Relaxed crystal structures

Ag3Al2O4 (R-3m), relaxed in r2SCAN:
{"group": "R-3m", "cell": {"a": 2.871, "c": 43.09}, "sites": [["Ag", "3a", 0, 0, 0], ["Ag", "6c", 0, 0, 0.1399], ["Al", "6c", 0, 0, 0.2622], ["O", "6c", 0, 0, 0.049], ["O", "6c", 0, 0, 0.4272]]}

Ag3Al2O4 (P-3m1), relaxed in r2SCAN:
{"group": "P-3m1", "cell": {"a": 2.874, "c": 14.724}, "sites": [["Ag", "1a", 0, 0, 0], ["Ag", "2d", "1/3", "2/3", 0.421], ["Al", "2d", "2/3", "1/3", 0.2082], ["O", "2c", 0, 0, 0.1425], ["O", "2d", "1/3", "2/3", 0.2725]]}

Ag5Al2O4 (P-3m1), relaxed in r2SCAN:
{"group": "P-3m1", "cell": {"a": 2.877, "c": 19.485}, "sites": [["Ag", "1a", 0, 0, 0], ["Ag", "2d", "1/3", "2/3", 0.3179], ["Ag", "2d", "2/3", "1/3", 0.4379], ["Al", "2d", "2/3", "1/3", 0.1574], ["O", "2c", 0, 0, 0.1082], ["O", "2d", "1/3", "2/3", 0.2064]]}

Al2O3 (P-31m), relaxed in r2SCAN:
{"group": "P-31m", "cell": {"a": 5.124, "c": 9.266}, "sites": [["Al", "2c", "1/3", "2/3", 0], ["Al", "6k", 0.3348, 0, 0.2947], ["O", "6k", 0.3776, 0, 0.1137], ["O", "6k", 0.6706, 0, 0.3588]]}

AgAl6O9 (P2/m), relaxed in r2SCAN:
{"group": "P2/m", "cell": {"a": 21.568, "b": 2.868, "c": 5.569, "beta": 89.97}, "sites": [["Ag", "2n", 0.4993, 0.5, 0.2489], ["Al", "2m", 0.0484, 0, 0.7493], ["Al", "2n", 0.0847, 0.5, 0.2387], ["Al", "2n", 0.2182, 0.5, 0.995], ["Al", "2m", 0.1844, 0, 0.5078], ["Al", "2n", 0.3196, 0.5, 0.4945], ["Al", "2m", 0.3488, 0, 0.9961], ["O", "2m", 0.0869, 0, 0.0256], ["O", "2m", 0.0931, 0, 0.4785], ["O", "2n", 0.9979, 0.5, 0.259], ["O", "2n", 0.1811, 0.5, 0.718], ["O", "2n", 0.1753, 0.5, 0.268], ["O", "2m", 0.2721, 0, 0.4911], ["O", "2n", 0.3583, 0.5, 0.7759], ["O", "2n", 0.3597, 0.5, 0.2153], ["O", "2m", 0.264, 0, 0.0013]]}

AgAl12O18 (P2/m), relaxed in r2SCAN:
{"group": "P2/m", "cell": {"a": 21.098, "b": 2.874, "c": 5.587, "beta": 90.27}, "sites": [["Ag", "1e", 0.5, 0.5, 0], ["Al", "2m", 0.0496, 0, 0.7504], ["Al", "2n", 0.0863, 0.5, 0.2404], ["Al", "2n", 0.2221, 0.5, -0.0013], ["Al", "2m", 0.188, 0, 0.5109], ["Al", "2n", 0.326, 0.5, 0.5003], ["Al", "2m", 0.3555, 0, 0.0026], ["O", "2m", 0.0886, 0, 0.0277], ["O", "2m", 0.0948, 0, 0.4799], ["O", "2n", 0.9977, 0.5, 0.2589], ["O", "2n", 0.1845, 0.5, 0.7207], ["O", "2n", 0.1787, 0.5, 0.2713], ["O", "2m", 0.2776, 0, 0.496], ["O", "2n", 0.3654, 0.5, 0.7826], ["O", "2n", 0.3667, 0.5, 0.2217], ["O", "2m", 0.2688, 0, 0.0059]]}

AgAl16O24 (C2/m), relaxed in r2SCAN:
{"group": "C2/m", "cell": {"a": 54.189, "b": 2.88, "c": 5.593, "beta": 93.26}, "sites": [["Ag", "2a", 0, 0, 0], ["Al", "4i", 0.0584, 0, 0.0254], ["Al", "4i", 0.5697, 0, 0.5335], ["Al", "4i", 0.6103, 0, 0.0557], ["Al", "4i", 0.1235, 0, 0.5498], ["Al", "4i", 0.6631, 0, 0.8403], ["Al", "4i", 0.1774, 0, 0.3376], ["Al", "4i", 0.2159, 0, 0.8577], ["Al", "4i", 0.7304, 0, 0.3534], ["O", "4i", 0.5544, 0, 0.2431], ["O", "4i", 0.5539, 0, 0.8044], ["O", "4i", 0.0885, 0, 0.5472], ["O", "4i", 0.0921, 0, 0.0392], ["O", "4i", 0.6248, 0, 0.3413], ["O", "4i", 0.6271, 0, 0.7913], ["O", "4i", 0.1598, 0, 0.5992], ["O", "4i", 0.1622, 0, 0.0525], ["O", "4i", 0.6976, 0, 0.8388], ["O", "4i", 0.6958, 0, 0.3565], ["O", "4i", 0.231, 0, 0.1427], ["O", "4i", 0.2337, 0, 0.597]]}

AgAl24O36 (P2/m), relaxed in r2SCAN:
{"group": "P2/m", "cell": {"a": 20.719, "b": 5.759, "c": 5.587, "beta": 95}, "sites": [["Ag", "1d", 0.5, 0, 0], ["Al", "2m", 0.0507, 0, 0.7658], ["Al", "2n", 0.0507, 0.5, 0.7659], ["Al", "4o", 0.0881, 0.25, 0.2673], ["Al", "4o", 0.2268, 0.2495, 1.0679], ["Al", "2m", 0.1921, 0, 0.5696], ["Al", "2n", 0.1921, 0.5, 0.5698], ["Al", "4o", 0.3331, 0.2503, 0.6018], ["Al", "2m", 0.3634, 0, 0.1156], ["Al", "2n", 0.3623, 0.5, 0.1146], ["O", "2m", 0.0905, 0, 0.0555], ["O", "2n", 0.0905, 0.5, 0.0556], ["O", "2m", 0.0968, 0, 0.5094], ["O", "2n", 0.0969, 0.5, 0.5095], ["O", "4o", 0.9975, 0.25, 0.2581], ["O", "4o", 0.1885, 0.2498, 0.778], ["O", "4o", 0.1825, 0.2498, 0.3271], ["O", "2m", 0.2837, 0, 0.5829], ["O", "2n", 0.2835, 0.5, 0.5827], ["O", "4o", 0.3733, 0.2516, 0.897], ["O", "4o", 0.3746, 0.2511, 0.3361], ["O", "2m", 0.2746, 0, 0.0898], ["O", "2n", 0.2741, 0.5, 0.0896]]}

Al2O3 (Pm), relaxed in r2SCAN:
{"group": "Pm", "cell": {"a": 15.414, "b": 2.902, "c": 5.532, "beta": 88.62}, "sites": [["Al", "1a", 0, 0, 0], ["Al", "1b", 0.0527, 0.5, 0.497], ["Al", "1b", 0.1861, 0.5, -0.0125], ["Al", "1a", 0.238, 0, 0.4672], ["Al", "1b", 0.3748, 0.5, 0.7352], ["Al", "1a", 0.4297, 0, 0.221], ["Al", "1a", 0.56, 0, 0.7115], ["Al", "1b", 0.6158, 0.5, 0.187], ["Al", "1a", 0.7482, 0, 0.4522], ["Al", "1b", 0.8187, 0.5, 0.9484], ["O", "1b", 0.9976, 0.5, 0.2245], ["O", "1b", 0.9948, 0.5, 0.7733], ["O", "1a", 0.1192, 0, 0.4961], ["O", "1a", 0.1247, 0, 0.9855], ["O", "1b", 0.245, 0.5, 0.2565], ["O", "1b", 0.2525, 0.5, 0.7134], ["O", "1a", 0.3678, 0, 0.4943], ["O", "1a", 0.3789, 0, 0.9452], ["O", "1b", 0.4992, 0.5, 0.7039], ["O", "1b", 0.4964, 0.5, 0.2234], ["O", "1a", 0.62, 0, -0.0223], ["O", "1a", 0.6287, 0, 0.4427], ["O", "1b", 0.7425, 0.5, 0.2166], ["O", "1b", 0.7731, 0.5, 0.6509], ["O", "1a", 0.872, 0, 0.005]]}

AgAl4O7 (C2/m), relaxed in r2SCAN:
{"group": "C2/m", "cell": {"a": 30.795, "b": 2.919, "c": 5.622, "beta": 99.24}, "sites": [["Ag", "2b", 0, 0.5, 0], ["Ag", "2c", 0, 0, 0.5], ["Al", "4i", 0.097, 0, 0.2423], ["Al", "4i", 0.6217, 0, 0.7664], ["Al", "4i", 0.6904, 0, 0.3255], ["Al", "4i", 0.2154, 0, 0.8333], ["O", "4i", 0.0313, 0, 0.2028], ["O", "4i", 0.5936, 0, 0.4642], ["O", "4i", 0.592, 0, 0.0127], ["O", "4i", 0.154, 0, 0.7983], ["O", "4i", 0.1583, 0, 0.2911], ["O", "4i", 0.717, 0, 0.6257], ["O", "4i", 0.721, 0, 0.0796]]}

Ag2Al2O5 (C2/m), relaxed in r2SCAN:
{"group": "C2/m", "cell": {"a": 25.14, "b": 2.955, "c": 5.662, "beta": 99.31}, "sites": [["Ag", "4i", 0.6877, 0, 0.559], ["Ag", "4i", 0.1848, 0, 0.037], ["Al", "4i", 0.5418, 0, 0.7797], ["Al", "4i", 0.0719, 0, 0.3023], ["O", "4i", 0.003, 0, 0.7528], ["O", "4i", 0.5768, 0, 0.0801], ["O", "4i", 0.5765, 0, 0.5298], ["O", "4i", 0.1513, 0, 0.3512], ["O", "4i", 0.2292, 0, 0.752]]}

AgAl2O4 (P21/m), relaxed in PBEsol:
{"group": "P2_1/m", "cell": {"a": 18.278, "b": 2.942, "c": 5.649, "beta": 96.89}, "sites": [["Ag", "2e", 0.4138, 0.75, 0.3613], ["Ag", "2e", 0.4123, 0.25, 0.8788], ["Al", "2e", 0.0577, 0.25, 0.886], ["Al", "2e", 0.0994, 0.75, 0.417], ["Al", "2e", 0.2144, 0.75, 0.9618], ["Al", "2e", 0.2558, 0.25, 0.4759], ["O", "2e", 0.0486, 0.75, 0.1228], ["O", "2e", 0.0545, 0.75, 0.6766], ["O", "2e", 0.153, 0.25, 0.4321], ["O", "2e", 0.1605, 0.25, 0.9443], ["O", "2e", 0.2618, 0.75, 0.7033], ["O", "2e", 0.2634, 0.75, 0.2545], ["O", "2e", 0.3651, 0.25, 0.5294], ["O", "2e", 0.4702, 0.25, 0.2172]]}

AgAl4O7 (C2/m), relaxed in PBEsol:
{"group": "C2/m", "cell": {"a": 30.387, "b": 2.926, "c": 5.63, "beta": 91.82}, "sites": [["Ag", "2b", 0, 0.5, 0], ["Ag", "2c", 0, 0, 0.5], ["Al", "4i", 0.0967, 0, 0.8502], ["Al", "4i", 0.6213, 0, 0.3547], ["Al", "4i", 0.6903, 0, 0.8678], ["Al", "4i", 0.2154, 0, 0.3578], ["O", "4i", 0.0306, 0, 0.8274], ["O", "4i", 0.5922, 0, 0.6254], ["O", "4i", 0.5925, 0, 0.0743], ["O", "4i", 0.1538, 0, 0.3651], ["O", "4i", 0.1581, 0, 0.8569], ["O", "4i", 0.7173, 0, 0.1491], ["O", "4i", 0.7209, 0, 0.5989]]}

AgAl2O4 (P2/m), relaxed in r2SCAN:
{"group": "P2/m", "cell": {"a": 9.531, "b": 2.927, "c": 5.62, "beta": 96.09}, "sites": [["Ag", "1b", 0, 0.5, 0], ["Ag", "1c", 0, 0, 0.5], ["Al", "2m", 0.311, 0, 0.2159], ["Al", "2n", 0.3894, 0.5, 0.7311], ["O", "2m", 0.1001, 0, 0.1928], ["O", "2n", 0.2982, 0.5, 0.4383], ["O", "2n", 0.2963, 0.5, 0.9882], ["O", "2m", 0.4925, 0, 0.7495]]}

AgAl2O4 (P21/m), relaxed in r2SCAN:
{"group": "P2_1/m", "cell": {"a": 18.284, "b": 2.937, "c": 5.646, "beta": 96.72}, "sites": [["Ag", "2e", 0.4143, 0.75, 0.3648], ["Ag", "2e", 0.4106, 0.25, 0.8827], ["Al", "2e", 0.0576, 0.25, 0.8852], ["Al", "2e", 0.0992, 0.75, 0.416], ["Al", "2e", 0.2136, 0.75, 0.9601], ["Al", "2e", 0.2551, 0.25, 0.4733], ["O", "2e", 0.0484, 0.75, 0.1235], ["O", "2e", 0.0551, 0.75, 0.6763], ["O", "2e", 0.1526, 0.25, 0.4306], ["O", "2e", 0.1601, 0.25, 0.9432], ["O", "2e", 0.2608, 0.75, 0.7015], ["O", "2e", 0.2624, 0.75, 0.2516], ["O", "2e", 0.3638, 0.25, 0.5274], ["O", "2e", 0.4715, 0.25, 0.2231]]}
